Relaxed point defects in CuIn5S8 (P-42m)

Each is one defect in a periodic cell, named by the atoms that it adds and removes. Nearby atoms may have rearranged, and its site needn't be the most stable one. Unless it was free, the lattice is the bulk crystal's, which may come from another functional.

One S vacancy (Cu4In20S31, charge +2), relaxed in r2SCAN:
55
Lattice="-11.2147 0 0 0 -11.2147 0 -5.6073 -5.6073 11.0992" pbc="T T T"
S -7.048 -7.04 1.13
S -4.225 -4.214 1.099
S -4.202 -9.807 1.16
S -1.4 -6.96 1.167
S -9.811 -4.189 1.16
S -6.975 -1.39 1.179
S -1.255 -1.249 1.234
In -5.568 -8.35 2.544
In -8.358 -5.562 2.542
In -2.807 -11.181 2.596
In -2.848 -5.528 2.588
In -5.541 -2.851 2.592
In -11.18 -2.796 2.598
In -11.584 -7.977 3.046
In -7.961 -11.585 3.079
S -4.258 -12.544 4.166
S -9.782 -6.877 4.234
S -4.268 -6.917 4.175
S -12.536 -4.256 4.167
S -6.917 -4.28 4.182
S -9.861 -12.558 4.281
S -12.554 -9.861 4.278
S -6.864 -9.772 4.255
In -14.014 -14.016 5.551
In -2.91 -8.413 5.637
In -8.423 -2.923 5.636
In -8.414 -8.405 5.653
S -6.951 -12.556 6.845
S -12.543 -6.942 6.85
S -4.298 -4.292 6.848
S -12.543 -12.541 6.885
S -9.916 -9.91 6.871
S -4.343 -9.939 6.91
S -6.917 -6.908 6.918
S -9.954 -4.348 6.916
In -5.588 -14.009 8.427
In -14.016 -5.595 8.422
In -11.245 -14.027 8.492
In -14.023 -11.229 8.483
In -8.42 -11.235 8.453
In -11.229 -8.414 8.46
In -5.62 -8.424 8.494
In -8.429 -5.614 8.503
S -12.646 -15.449 9.906
S -7.049 -15.341 9.887
S -15.438 -12.631 9.901
S -9.809 -12.637 9.886
S -12.628 -9.811 9.887
S -7.047 -9.815 9.894
S -15.345 -7.054 9.888
S -9.809 -7.048 9.909
Cu -5.851 -5.854 10.57
Cu -11.243 -11.247 11.043
Cu -5.613 -11.182 11.055
Cu -11.19 -5.614 11.056

One S vacancy (Cu4In20S31, charge -2), relaxed in r2SCAN:
55
Lattice="-11.2147 0 0 0 -11.2147 0 -5.6073 -5.6073 11.0992" pbc="T T T"
Cu -5.635 -11.213 0.068
Cu -11.206 -5.594 0.058
Cu -5.594 -5.603 0.055
S -4.225 -9.804 1.244
S -1.396 -6.976 1.198
S -9.797 -4.196 1.241
S -4.218 -4.172 1.231
S -7.056 -1.347 1.244
S -6.982 -7.01 1.27
S -1.403 -1.415 1.294
In -10.942 -8.857 1.895
In -8.618 -10.897 2.418
In -2.775 -5.61 2.579
In -5.682 -2.778 2.587
In -2.81 -11.17 2.696
In -5.601 -8.42 2.728
In -8.465 -5.66 2.689
In -11.152 -2.797 2.717
S -9.936 -7.12 4.042
S -12.491 -9.879 4.138
S -4.304 -12.555 4.224
S -4.237 -6.908 4.246
S -12.548 -4.276 4.243
S -6.951 -4.289 4.229
S -9.875 -12.537 4.255
S -6.856 -9.885 4.307
In -8.43 -14.009 5.541
In -2.806 -14.004 5.541
In -13.919 -8.431 5.467
In -8.41 -8.383 5.472
S -6.938 -12.551 6.93
S -12.549 -12.531 6.904
S -9.859 -9.844 6.923
S -4.226 -9.839 6.893
S -12.523 -6.937 6.92
S -6.957 -6.9 6.889
S -9.907 -4.28 6.911
S -4.283 -4.259 6.923
In -5.617 -8.393 8.424
In -11.226 -14.004 8.48
In -5.596 -13.992 8.514
In -14.011 -11.193 8.497
In -8.408 -11.193 8.495
In -11.196 -8.406 8.516
In -14.001 -5.601 8.469
In -8.441 -5.605 8.483
S -12.619 -15.421 9.917
S -7.05 -15.38 9.924
S -15.403 -12.607 9.947
S -9.828 -12.598 9.907
S -12.594 -9.816 9.935
S -6.954 -9.814 9.887
S -15.431 -6.992 9.903
S -9.826 -6.983 9.943
Cu -5.898 -5.841 10.839

One S vacancy (Cu4In20S31, charge -1, atomic moments summing to 0.6 μB), relaxed in r2SCAN:
55
Lattice="-11.2147 0 0 0 -11.2147 0 -5.6073 -5.6073 11.0992" pbc="T T T"
Cu -5.66 -11.201 0.05
Cu -11.197 -5.642 0.042
Cu -5.623 -5.625 0.045
S -4.23 -9.802 1.218
S -1.281 -7.094 1.245
S -9.804 -4.213 1.215
S -4.228 -4.213 1.222
S -7.026 -7.026 1.257
S -1.395 -1.395 1.262
S -7.113 -1.279 1.257
In -10.872 -8.725 2.36
In -8.697 -10.897 2.456
In -2.747 -5.661 2.549
In -5.672 -2.743 2.561
In -2.801 -11.158 2.662
In -5.616 -8.427 2.692
In -8.435 -5.616 2.68
In -11.165 -2.805 2.669
S -9.911 -12.527 4.231
S -4.287 -12.533 4.198
S -12.501 -9.902 4.201
S -6.96 -9.887 4.234
S -9.903 -6.991 4.184
S -4.243 -6.929 4.214
S -12.539 -4.29 4.203
S -6.932 -4.255 4.214
In -8.426 -13.985 5.52
In -13.952 -8.418 5.501
In -8.386 -8.369 5.546
In -2.799 -2.799 5.506
S -12.54 -12.542 6.879
S -6.941 -12.53 6.904
S -4.246 -9.86 6.893
S -9.86 -9.846 6.929
S -12.52 -6.929 6.906
S -6.919 -6.906 6.93
S -9.884 -4.272 6.902
S -4.283 -4.268 6.882
In -14.008 -5.593 8.448
In -11.22 -14.006 8.472
In -5.594 -13.996 8.465
In -13.998 -11.209 8.471
In -8.413 -11.209 8.497
In -11.209 -8.401 8.512
In -5.6 -8.426 8.472
In -8.431 -5.595 8.492
S -12.634 -15.406 9.896
S -7.027 -15.371 9.917
S -15.392 -12.624 9.9
S -9.828 -12.61 9.915
S -12.605 -9.822 9.922
S -6.96 -9.849 9.912
S -15.387 -7.018 9.905
S -9.844 -6.966 9.938
Cu -5.914 -5.9 10.735

One In vacancy (Cu4In19S32, charge -3), relaxed in r2SCAN:
55
Lattice="-11.2147 0 0 0 -11.2147 0 -5.6073 -5.6073 11.0992" pbc="T T T"
Cu -5.646 -11.176 0.025
Cu -11.172 -5.653 0.026
S -9.88 -9.879 1.244
S -4.23 -9.779 1.209
S -1.38 -7.039 1.211
S -6.947 -6.942 1.242
S -9.785 -4.229 1.21
S -4.185 -4.186 1.228
S -7.041 -1.38 1.204
S -1.425 -1.42 1.223
In -2.814 -11.177 2.612
In -2.8 -5.652 2.615
In -11.185 -2.818 2.611
In -5.65 -2.8 2.611
In -8.326 -11.1 2.707
In -5.739 -8.504 2.707
In -11.095 -8.329 2.713
In -8.501 -5.732 2.71
S -9.874 -12.563 4.19
S -4.273 -12.554 4.198
S -12.556 -9.877 4.198
S -4.27 -6.96 4.19
S -12.548 -4.279 4.206
S -6.947 -4.272 4.195
S -6.973 -9.861 4.272
S -9.842 -6.985 4.275
In -8.409 -2.806 5.55
In -14.019 -8.416 5.555
In -14.018 -2.806 5.553
S -9.853 -9.847 6.827
S -6.974 -6.97 6.832
S -6.95 -12.551 6.908
S -12.549 -12.545 6.903
S -4.273 -9.875 6.911
S -12.554 -6.951 6.91
S -9.875 -4.265 6.91
S -4.28 -4.272 6.905
In -8.496 -11.087 8.389
In -11.094 -8.499 8.392
In -5.725 -8.321 8.393
In -8.324 -5.724 8.392
In -11.177 -14.008 8.487
In -5.648 -14.021 8.489
In -14.012 -11.176 8.489
In -14.024 -5.641 8.484
S -12.634 -15.401 9.877
S -7.037 -15.444 9.895
S -15.391 -12.646 9.882
S -9.779 -12.593 9.891
S -6.935 -9.883 9.857
S -12.592 -9.787 9.896
S -15.436 -7.037 9.893
S -9.877 -6.944 9.859
Cu -11.174 -11.178 11.077
Cu -5.644 -5.647 11.075

One interstitial S atom (Cu4In20S33, charge -2), loosely relaxed in r2SCAN:
57
Lattice="-11.2147 0 0 0 -11.2147 0 -5.6073 -5.6073 11.0992" pbc="T T T"
Cu -11.196 -11.197 0.04
Cu -5.741 -11.17 0.015
Cu -11.149 -5.698 0.029
S -9.694 -9.699 0.869
S -4.236 -9.778 1.065
S -9.755 -4.2 1.074
S -7.007 -7.006 1.156
S -4.212 -4.211 1.183
S -1.308 -7.056 1.266
S -1.37 -1.368 1.258
S -7.078 -1.326 1.272
In -2.934 -11.203 2.552
In -8.438 -10.965 2.648
In -10.962 -8.435 2.637
In -5.506 -8.326 2.556
In -2.774 -5.63 2.587
In -8.319 -5.502 2.557
In -11.195 -2.919 2.563
In -5.637 -2.784 2.591
S -9.723 -12.962 4.112
S -12.973 -9.731 4.095
S -4.313 -12.567 4.194
S -6.619 -9.788 4.182
S -4.35 -6.766 4.19
S -9.791 -6.612 4.174
S -6.761 -4.358 4.207
S -12.557 -4.312 4.2
S -10.031 -10.014 4.298
In -8.452 -8.446 5.357
In -2.782 -2.784 5.507
In -3.041 -8.357 5.569
In -8.358 -3.05 5.578
S -12.513 -12.507 6.842
S -7.016 -12.63 6.931
S -4.391 -9.911 6.946
S -12.621 -7.02 6.929
S -7.002 -6.99 6.901
S -4.268 -4.269 6.856
S -9.926 -4.39 6.952
S -9.748 -9.761 7.28
In -11.211 -14.016 8.439
In -14.023 -11.203 8.431
In -5.616 -14.059 8.465
In -5.701 -8.427 8.513
In -8.436 -5.691 8.52
In -14.055 -5.621 8.46
In -8.387 -11.268 8.623
In -11.259 -8.399 8.617
S -12.662 -15.391 9.83
S -15.398 -12.646 9.834
S -7.011 -15.469 9.881
S -15.469 -7.013 9.875
S -9.827 -12.7 9.957
S -6.954 -9.879 10.014
S -12.684 -9.847 9.95
S -9.884 -6.956 10.014
Cu -11.206 -11.22 11.07

One interstitial S atom (Cu4In20S33, charge -1, atomic moments summing to 0.8 μB), loosely relaxed in r2SCAN:
57
Lattice="-11.2147 0 0 0 -11.2147 0 -5.6073 -5.6073 11.0992" pbc="T T T"
Cu -11.176 -5.686 0.004
Cu -11.121 -11.136 0.108
S -4.234 -9.792 1.055
S -9.708 -9.718 1.056
S -7.009 -7.01 1.131
S -9.772 -4.206 1.055
S -1.338 -7.043 1.245
S -4.204 -4.204 1.163
S -1.352 -1.355 1.22
S -7.06 -1.365 1.255
In -2.913 -11.197 2.54
In -5.509 -8.328 2.532
In -8.323 -5.506 2.53
In -11.188 -2.91 2.548
In -2.791 -5.615 2.587
In -5.617 -2.807 2.596
In -8.328 -11.075 2.735
In -11.068 -8.332 2.733
S -9.72 -12.963 4.127
S -12.965 -9.73 4.12
S -4.292 -12.564 4.173
S -6.591 -9.788 4.206
S -4.363 -6.778 4.177
S -9.79 -6.586 4.199
S -6.778 -4.376 4.194
S -12.553 -4.297 4.179
S -10.001 -9.992 4.257
In -8.401 -8.394 5.35
In -2.784 -2.789 5.509
In -3.073 -8.358 5.581
In -8.361 -3.08 5.59
S -4.279 -4.278 6.844
S -7.002 -12.642 6.902
S -12.525 -12.52 6.857
S -12.635 -7.004 6.9
S -6.977 -6.962 6.925
S -4.401 -9.911 6.975
S -9.928 -4.392 6.987
S -9.755 -9.76 7.16
In -14.063 -5.626 8.445
In -5.615 -14.058 8.453
In -11.237 -14.022 8.462
In -14.033 -11.221 8.451
In -11.271 -8.401 8.55
In -5.706 -8.422 8.539
In -8.431 -5.688 8.55
In -8.4 -11.28 8.554
S -6.992 -15.462 9.904
S -12.698 -15.404 9.855
S -15.41 -12.668 9.856
S -9.825 -12.686 9.932
S -12.662 -9.846 9.922
S -15.456 -7.009 9.899
S -7.002 -9.888 9.985
S -9.903 -6.987 9.99
Cu -11.347 -16.78 11.096
Cu -11.199 -11.215 11.062

One interstitial In atom (Cu4In21S32, charge +3), loosely relaxed in r2SCAN:
57
Lattice="-11.2147 0 0 0 -11.2147 0 -5.6073 -5.6073 11.0992" pbc="T T T"
In -8.41 -8.412 0.027
Cu -5.543 -11.292 0.172
Cu -11.303 -5.528 0.182
S -4.192 -9.79 1.234
S -1.439 -7.029 1.227
S -9.8 -4.177 1.226
S -4.226 -4.216 1.227
S -7.042 -1.427 1.236
S -1.382 -1.375 1.217
S -9.908 -9.906 1.355
S -6.914 -6.912 1.353
In -2.803 -11.233 2.65
In -2.814 -5.588 2.657
In -11.242 -2.799 2.652
In -5.597 -2.809 2.658
In -8.339 -11.319 2.789
In -5.511 -8.491 2.789
In -11.33 -8.336 2.776
In -8.492 -5.499 2.777
S -4.301 -12.523 4.234
S -12.524 -4.301 4.24
S -9.927 -12.546 4.274
S -12.539 -9.928 4.275
S -6.941 -9.888 4.305
S -9.898 -6.93 4.282
S -4.283 -6.903 4.276
S -6.9 -4.29 4.279
In -2.806 -2.803 5.517
In -8.414 -14.025 5.583
In -14.015 -8.414 5.582
In -8.425 -8.403 5.653
S -12.556 -12.549 6.9
S -6.95 -12.512 6.906
S -9.91 -9.898 6.949
S -4.313 -9.877 6.907
S -12.512 -6.945 6.913
S -6.932 -6.917 6.948
S -9.884 -4.312 6.914
S -4.274 -4.269 6.898
In -5.72 -14.088 8.401
In -11.11 -13.944 8.402
In -13.953 -11.107 8.404
In -14.092 -5.714 8.4
In -8.416 -11.195 8.528
In -11.2 -8.412 8.541
In -5.629 -8.408 8.528
In -8.418 -5.628 8.542
S -12.508 -15.532 9.837
S -15.531 -12.512 9.834
S -7.033 -15.395 9.956
S -9.79 -12.641 9.956
S -12.644 -9.795 9.96
S -7.007 -9.817 9.958
S -15.394 -7.035 9.954
S -9.813 -7.016 9.979
Cu -11.163 -11.163 11.025
Cu -5.65 -5.65 11.014

One interstitial In atom (Cu4In21S32, charge +1), loosely relaxed in r2SCAN:
57
Lattice="-11.2147 0 0 0 -11.2147 0 -5.6073 -5.6073 11.0992" pbc="T T T"
Cu -5.529 -0.089 0.026
Cu -11.141 -5.68 0.126
In -8.016 -8.81 0.429
S -4.201 -9.808 1.169
S -4.068 -4.112 1.181
S -1.497 -1.549 1.182
S -7.022 -1.412 1.174
S -1.412 -7.011 1.257
S -9.806 -4.199 1.255
S -10.248 -10.1 1.433
S -6.722 -6.576 1.426
In -2.798 -11.244 2.569
In -5.605 -8.457 2.645
In -5.584 -2.812 2.574
In -8.367 -11.218 2.65
In -2.826 -5.595 2.668
In -11.223 -2.786 2.667
In -11.352 -8.388 2.789
In -8.433 -5.478 2.788
S -9.839 -12.554 4.241
S -4.31 -12.513 4.175
S -4.272 -6.988 4.238
S -12.592 -9.991 4.267
S -6.91 -9.911 4.269
S -9.853 -6.972 4.25
S -12.544 -4.276 4.259
S -6.835 -4.234 4.271
In -2.839 -13.982 5.511
In -8.294 -13.956 5.573
In -2.872 -8.534 5.57
In -8.377 -8.442 5.61
S -12.551 -7.022 6.792
S -9.806 -4.273 6.797
S -12.579 -12.499 6.862
S -9.871 -9.921 6.915
S -6.901 -6.949 6.92
S -4.326 -4.243 6.859
S -6.867 -12.491 6.973
S -4.338 -9.955 6.975
In -11.112 -13.952 8.284
In -14.087 -5.713 8.277
In -11.209 -8.399 8.442
In -8.423 -5.612 8.449
In -5.62 -14.053 8.511
In -13.986 -11.2 8.51
In -8.386 -11.192 8.533
In -5.635 -8.438 8.537
S -12.361 -15.681 9.521
S -7.074 -15.408 9.915
S -9.849 -12.612 9.882
S -12.638 -9.739 9.908
S -9.744 -7.081 9.878
S -15.422 -6.976 9.88
S -15.329 -12.707 9.986
S -6.932 -9.895 9.984
Cu -11.074 -11.009 10.972
Cu -5.806 -5.759 10.982

S in place of one Cu atom (Cu3In20S33, charge +1), loosely relaxed in r2SCAN:
56
Lattice="-11.2147 0 0 0 -11.2147 0 -5.6073 -5.6073 11.0992" pbc="T T T"
S -10.818 -0.373 0.604
S -4.278 -9.771 1.138
S -7.032 -7.014 1.145
S -1.439 -6.944 1.141
S -4.206 -4.193 1.146
S -9.838 -4.179 1.194
S -7.038 -1.374 1.191
S -9.849 -9.902 1.48
S -1.286 -1.342 1.462
In -5.636 -8.361 2.611
In -8.393 -5.592 2.565
In -2.857 -5.59 2.607
In -5.634 -2.83 2.56
In -2.945 -11.05 2.677
In -11.383 -8.274 2.69
In -8.273 -11.33 2.84
In -11.105 -2.94 2.834
S -4.287 -12.566 4.139
S -12.565 -9.874 4.22
S -9.873 -6.926 4.152
S -4.29 -6.929 4.203
S -6.929 -4.289 4.174
S -9.862 -12.572 4.33
S -6.89 -9.824 4.271
S -12.609 -4.324 4.263
In -2.84 -13.993 5.577
In -8.44 -8.377 5.578
In -2.83 -8.394 5.594
In -8.353 -2.863 5.637
S -6.901 -12.496 6.841
S -4.299 -9.988 6.768
S -12.446 -6.923 6.765
S -9.937 -4.314 6.841
S -12.545 -12.523 6.858
S -9.91 -9.886 6.86
S -6.951 -6.879 6.861
S -4.342 -4.267 6.858
In -5.625 -8.456 8.319
In -13.98 -5.599 8.315
In -11.222 -14.02 8.436
In -14.037 -11.205 8.448
In -8.415 -11.214 8.438
In -11.228 -8.394 8.448
In -5.639 -14 8.481
In -8.431 -5.575 8.481
S -15.1 -7.337 9.57
S -12.668 -15.419 9.832
S -7.207 -15.223 9.822
S -7.017 -9.771 9.837
S -15.435 -12.594 9.895
S -9.831 -12.606 9.856
S -12.592 -9.841 9.861
S -9.838 -6.994 9.893
Cu -5.624 -11.16 11.044
Cu -11.273 -5.589 11.04
Cu -11.212 -11.228 11.051

S in place of one In atom (Cu4In19S33, charge +1), relaxed in r2SCAN:
56
Lattice="-11.2147 0 0 0 -11.2147 0 -5.6073 -5.6073 11.0992" pbc="T T T"
S -10.137 -9.665 1.134
S -4.186 -9.822 1.217
S -1.059 -7.172 1.16
S -7.044 -6.997 1.215
S -9.791 -4.27 1.22
S -4.182 -4.274 1.193
S -7.035 -1.311 1.194
S -1.431 -1.339 1.211
S -11.197 -8.416 2.369
In -11.217 -2.802 2.549
In -8.467 -11.152 2.646
In -5.616 -8.412 2.59
In -2.759 -5.661 2.645
In -5.608 -2.799 2.59
In -2.798 -11.164 2.728
In -8.411 -5.653 2.741
S -4.309 -12.577 4.201
S -9.93 -12.527 4.161
S -7.005 -9.826 4.185
S -4.218 -6.998 4.175
S -12.504 -4.292 4.162
S -6.9 -4.233 4.21
S -12.595 -10.082 4.409
S -9.839 -6.716 4.425
In -8.423 -13.994 5.518
In -2.8 -2.822 5.519
In -14.003 -8.498 5.576
In -8.432 -8.313 5.579
S -6.955 -12.492 6.849
S -4.279 -4.32 6.844
S -12.525 -12.581 6.879
S -9.863 -9.866 6.911
S -12.568 -6.945 6.902
S -9.921 -4.242 6.865
S -4.337 -9.86 6.979
S -6.873 -6.951 6.979
In -5.614 -14.014 8.356
In -13.985 -11.212 8.423
In -8.448 -5.601 8.412
In -11.217 -14.017 8.497
In -8.424 -11.216 8.477
In -11.222 -8.41 8.467
In -14.022 -5.606 8.459
In -5.613 -8.41 8.604
S -7.104 -15.313 9.807
S -15.324 -12.732 9.808
S -12.619 -15.44 9.911
S -9.831 -12.598 9.925
S -12.637 -9.805 9.898
S -9.803 -7.007 9.885
S -6.978 -9.92 9.989
S -15.447 -6.912 9.984
Cu -5.786 -16.757 10.992
Cu -16.635 -11.289 10.995
Cu -11.26 -11.198 11.097
Cu -11.185 -5.604 11.081

Cu in place of one S atom (Cu5In20S31, charge +1), loosely relaxed in r2SCAN:
56
Lattice="-11.2147 0 0 0 -11.2147 0 -5.6073 -5.6073 11.0992" pbc="T T T"
Cu -5.675 -11.259 0.169
Cu -11.273 -5.676 0.191
S -4.237 -9.816 1.229
S -9.819 -4.24 1.23
S -1.249 -7.242 1.314
S -7.037 -7.035 1.311
S -4.277 -4.273 1.252
S -1.423 -1.419 1.253
S -7.233 -1.242 1.311
In -8.772 -10.901 2.603
In -10.896 -8.77 2.608
In -2.75 -5.721 2.573
In -5.72 -2.749 2.577
In -2.826 -11.206 2.663
In -5.616 -8.508 2.739
In -8.501 -5.614 2.742
In -11.21 -2.829 2.659
S -9.966 -12.553 4.249
S -4.329 -12.56 4.197
S -4.277 -6.958 4.217
S -12.558 -4.334 4.197
S -6.951 -4.279 4.225
S -12.54 -9.967 4.255
S -7.016 -9.924 4.264
S -9.917 -7.02 4.264
In -8.433 -13.997 5.531
In -13.987 -8.425 5.529
In -2.842 -2.847 5.486
In -8.393 -8.4 5.642
S -12.583 -12.582 6.863
S -6.961 -12.543 6.918
S -4.293 -9.868 6.901
S -12.542 -6.948 6.921
S -9.899 -4.307 6.888
S -4.313 -4.306 6.882
S -9.896 -9.888 6.967
S -6.936 -6.937 7
In -5.658 -14.068 8.439
In -11.205 -14.009 8.42
In -14.007 -11.204 8.418
In -14.073 -5.648 8.436
In -8.435 -11.237 8.53
In -5.622 -8.464 8.546
In -11.242 -8.428 8.532
In -8.474 -5.621 8.528
S -12.618 -15.456 9.889
S -7.06 -15.397 9.945
S -9.85 -12.66 9.934
S -15.46 -12.611 9.88
S -12.656 -9.854 9.935
S -6.976 -9.914 9.969
S -15.391 -7.047 9.957
S -9.906 -6.977 9.97
Cu -5.931 -5.925 10.726
Cu -13.725 -13.723 10.78
Cu -11.256 -11.257 11.086

Cu in place of one S atom (Cu5In20S31, charge -1), loosely relaxed in r2SCAN:
56
Lattice="-11.2147 0 0 0 -11.2147 0 -5.6073 -5.6073 11.0992" pbc="T T T"
Cu -5.722 -5.725 0.032
Cu -5.635 -11.252 0.123
Cu -11.17 -10.944 0.114
Cu -11.196 -5.678 0.075
Cu -8.681 -8.773 0.426
S -1.491 -6.997 1.147
S -9.819 -4.254 1.229
S -7.019 -1.504 1.181
S -1.275 -1.26 1.228
S -4.256 -9.81 1.254
S -7.13 -7.148 1.307
S -4.329 -4.33 1.262
In -11.029 -8.752 1.885
In -8.432 -10.904 2.248
In -2.779 -5.628 2.627
In -5.694 -2.857 2.641
In -11.13 -2.739 2.648
In -2.801 -11.187 2.665
In -5.608 -8.473 2.795
In -8.547 -5.672 2.759
S -10.005 -7.217 4.044
S -9.8 -12.454 4.114
S -12.476 -9.861 4.091
S -4.293 -12.573 4.189
S -12.515 -4.237 4.185
S -6.874 -9.955 4.33
S -4.247 -6.934 4.271
S -7.014 -4.33 4.279
In -8.499 -13.966 5.53
In -13.901 -8.451 5.488
In -8.458 -8.477 5.497
In -14.001 -2.791 5.518
S -12.562 -12.537 6.915
S -6.965 -12.541 6.925
S -4.234 -9.81 6.935
S -12.508 -6.95 6.948
S -7.015 -6.947 6.885
S -9.959 -4.263 6.923
S -4.265 -4.265 6.884
S -9.905 -9.901 6.976
In -11.272 -14.011 8.515
In -5.628 -14.023 8.457
In -14.043 -11.21 8.51
In -8.425 -11.223 8.545
In -5.643 -8.351 8.484
In -14.034 -5.637 8.452
In -8.458 -5.602 8.479
In -11.213 -8.437 8.573
S -7.05 -15.374 9.894
S -9.856 -12.649 9.947
S -6.922 -9.865 9.911
S -15.519 -6.86 9.942
S -12.704 -15.442 9.996
S -15.367 -12.742 9.987
S -12.65 -9.843 9.967
S -9.832 -6.979 9.957

Cu in place of one S atom (Cu5In20S31, charge -3), loosely relaxed in r2SCAN:
56
Lattice="-11.2147 0 0 0 -11.2147 0 -5.6073 -5.6073 11.0992" pbc="T T T"
Cu -0.046 -0.023 0.012
S -4.124 -9.783 1.116
S -9.907 -4.252 1.139
S -6.945 -6.97 1.191
S -4.165 -4.214 1.248
S -6.951 -1.405 1.201
S -1.442 -1.392 1.235
S -9.868 -9.866 1.258
S -1.393 -7.069 1.29
In -8.303 -11.17 2.624
In -5.548 -8.42 2.56
In -8.389 -5.564 2.571
In -11.193 -2.789 2.578
In -2.684 -11.045 2.702
In -2.751 -5.589 2.68
In -5.511 -2.746 2.66
In -11.095 -8.339 2.753
S -6.762 -9.922 4.108
S -9.827 -12.564 4.169
S -4.188 -12.501 4.238
S -4.21 -6.985 4.206
S -9.737 -6.866 4.188
S -12.484 -4.218 4.242
S -6.894 -4.24 4.17
S -12.303 -9.861 4.49
In -8.355 -14.022 5.573
In -13.899 -13.905 5.616
In -8.753 -8.942 5.584
In -13.94 -8.361 5.665
Cu -10.773 -10.281 6.412
S -7.12 -7.179 6.813
S -6.954 -12.528 6.884
S -4.211 -9.882 6.948
S -12.598 -6.779 6.944
S -9.888 -4.25 6.9
S -4.227 -4.165 6.885
S -12.38 -12.391 6.979
In -8.819 -10.969 8.18
In -11.236 -8.686 8.31
In -5.694 -13.975 8.423
In -8.448 -5.77 8.399
In -5.721 -8.444 8.461
In -14.057 -5.554 8.495
In -11.117 -14.013 8.593
In -13.992 -11.154 8.627
S -7.019 -15.527 9.785
S -7.058 -9.952 9.789
S -9.942 -7.061 9.797
S -15.495 -6.999 9.844
S -12.63 -15.384 9.937
S -15.43 -12.684 9.897
S -9.733 -12.605 9.964
S -12.722 -9.742 10.117
Cu -5.697 -11.314 11.044
Cu -11.171 -11.168 11.026
Cu -11.179 -16.802 11.084

Cu in place of one S atom (Cu5In20S31, charge -2, atomic moments summing to 0.6 μB), loosely relaxed in r2SCAN:
56
Lattice="-11.2147 0 0 0 -11.2147 0 -5.6073 -5.6073 11.0992" pbc="T T T"
S -9.868 -9.859 1.238
S -4.103 -9.807 1.163
S -6.947 -6.977 1.199
S -9.893 -4.261 1.159
S -6.948 -1.411 1.184
S -1.413 -1.373 1.234
S -1.402 -7.062 1.277
S -4.167 -4.209 1.25
In -8.311 -11.179 2.596
In -5.548 -8.418 2.573
In -8.386 -5.585 2.593
In -11.19 -2.797 2.59
In -2.698 -11.113 2.708
In -11.097 -8.334 2.719
In -2.755 -5.59 2.679
In -5.526 -2.75 2.655
S -6.749 -9.959 4.092
S -9.839 -12.545 4.162
S -4.22 -6.971 4.213
S -9.744 -6.904 4.202
S -12.485 -4.228 4.248
S -6.904 -4.237 4.186
S -4.188 -12.503 4.255
S -12.335 -9.853 4.449
In -8.683 -8.947 5.547
In -8.381 -14.012 5.565
In -13.886 -13.913 5.623
In -13.961 -8.354 5.661
Cu -10.746 -10.273 6.378
S -7.109 -7.169 6.791
S -7.029 -12.483 6.905
S -4.223 -9.89 6.932
S -9.897 -4.255 6.892
S -4.213 -4.161 6.905
S -12.372 -12.378 6.971
S -12.553 -6.86 6.978
In -8.834 -10.92 8.245
In -5.716 -13.955 8.418
In -11.204 -8.722 8.395
In -5.709 -8.43 8.435
In -8.447 -5.77 8.383
In -14.024 -5.57 8.5
In -11.115 -14.01 8.575
In -14.007 -11.161 8.615
S -7.033 -15.518 9.769
S -7.066 -9.918 9.79
S -9.916 -7.059 9.817
S -15.487 -7.002 9.837
S -12.605 -15.385 9.94
S -15.449 -12.676 9.892
S -9.751 -12.569 9.951
S -12.753 -9.748 10.12
Cu -5.694 -11.292 11.044
Cu -11.192 -11.153 11.039
Cu -11.166 -16.798 11.09
Cu -5.647 -5.616 11.074

Cu in place of one In atom (Cu5In19S32, charge -2), loosely relaxed in r2SCAN:
56
Lattice="-11.2147 0 0 0 -11.2147 0 -5.6073 -5.6073 11.0992" pbc="T T T"
Cu -5.636 -11.185 0.02
Cu -11.184 -5.64 0.021
S -9.869 -9.865 1.229
S -4.243 -9.788 1.234
S -6.96 -6.954 1.234
S -1.37 -7.03 1.232
S -9.793 -4.24 1.234
S -4.198 -4.193 1.212
S -7.035 -1.365 1.23
S -1.416 -1.41 1.209
In -2.808 -11.19 2.615
In -2.809 -5.637 2.614
In -11.193 -2.805 2.613
In -5.642 -2.808 2.613
In -8.36 -11.114 2.708
In -5.714 -8.469 2.711
In -11.119 -8.36 2.709
In -8.472 -5.712 2.713
S -9.882 -12.555 4.205
S -4.279 -12.552 4.197
S -12.552 -9.885 4.21
S -4.272 -6.946 4.207
S -12.544 -4.281 4.201
S -6.942 -4.274 4.212
S -7.032 -9.798 4.309
S -9.791 -7.042 4.309
Cu -8.425 -8.426 5.538
In -2.804 -2.807 5.544
In -8.411 -14.018 5.553
In -14.02 -8.415 5.554
S -9.797 -9.791 6.782
S -7.047 -7.043 6.774
S -12.55 -12.547 6.896
S -6.936 -12.541 6.885
S -4.284 -9.888 6.886
S -12.546 -6.936 6.885
S -9.891 -4.275 6.885
S -4.279 -4.273 6.898
In -8.469 -11.113 8.38
In -11.115 -8.465 8.38
In -5.711 -8.352 8.376
In -8.355 -5.706 8.372
In -11.188 -14.017 8.475
In -5.64 -14.016 8.475
In -14.02 -11.183 8.475
In -14.018 -5.635 8.473
S -7.031 -15.459 9.858
S -12.625 -15.413 9.877
S -15.405 -12.632 9.879
S -9.788 -12.585 9.861
S -6.948 -9.873 9.855
S -12.578 -9.793 9.861
S -15.451 -7.035 9.859
S -9.864 -6.952 9.855
Cu -11.187 -11.189 11.073
Cu -5.634 -5.637 11.068
